Relaxed surfaces of WP2 (C2/m)

Miller indices refer to the conventional cell with roughly a = 8.5 Å, b = 3.2 Å, c = 7.5 Å, beta = 119.4°. A slab's termination, or an adsorbate's site, needn't be the most stable one. Unless it was free, the lattice is the bulk crystal's, which may come from another functional.

A (20-1) slab (8 P and 4 W atoms), relaxed in RPBE:
12
Lattice="3.2068 0 0 -1.6034 6.6046 0 0 0 21.5657" pbc="T T F"
P 1.604 0.389 7.286
P 0 3.413 7.533
W 1.603 5.195 8.283
W 0.001 1.341 9.097
P 1.603 3.184 9.689
P 0 6.035 9.964
P 0 0.958 11.601
P 1.603 3.809 11.877
W -0.001 5.652 12.468
W 1.603 1.799 13.283
P 0 3.581 14.033
P 3.206 0 14.28

A (20-1) slab with H added as an adsorbate (1 H, 16 P and 8 W atoms), relaxed in RPBE with the first 12 atoms held:
25
Lattice="6.4136 0 0 -1.6034 6.6046 0 0 0 21.5657" pbc="T T F"
P 1.604 0.389 6.036
P 4.811 0.389 6.036
P 0 3.413 6.283
P 3.207 3.413 6.283
W 1.603 5.195 7.033
W 4.81 5.195 7.033
W 0.001 1.341 7.847
W 3.207 1.341 7.847
P 1.603 3.184 8.439
P 4.81 3.184 8.439
P 0 6.035 8.714
P 3.207 6.035 8.714
P -0.001 0.943 10.344
P 3.204 0.951 10.355
P 1.573 3.798 10.606
P 4.842 3.804 10.609
W 0.008 5.649 11.23
W 3.193 5.637 11.247
W 1.585 1.803 12.034
W 4.822 1.797 12.026
P -0.009 3.542 12.828
P 3.206 3.606 12.801
P 3.21 0.015 13.041
P 4.806 6.592 12.986
H 3.192 3.85 14.211

A (20-1) slab with H added as an adsorbate (1 H, 16 P and 8 W atoms), relaxed in RPBE with the first 12 atoms held:
25
Lattice="6.4136 0 0 -1.6034 6.6046 0 0 0 21.5657" pbc="T T F"
P 1.604 0.389 6.036
P 4.811 0.389 6.036
P 0 3.413 6.283
P 3.207 3.413 6.283
W 1.603 5.195 7.033
W 4.81 5.195 7.033
W 0.001 1.341 7.847
W 3.207 1.341 7.847
P 1.603 3.184 8.439
P 4.81 3.184 8.439
P 0 6.035 8.714
P 3.207 6.035 8.714
P -0.011 0.949 10.371
P 3.214 0.957 10.368
P 1.597 3.836 10.633
P 4.82 3.814 10.643
W -0.013 5.677 11.218
W 3.213 5.658 11.185
W 1.606 1.847 12.09
W 4.806 1.793 12.07
P -0.064 3.623 12.772
P 3.253 3.633 12.78
P 1.611 6.593 13.046
P -0.013 0.055 13.069
H 1.584 1.869 13.829
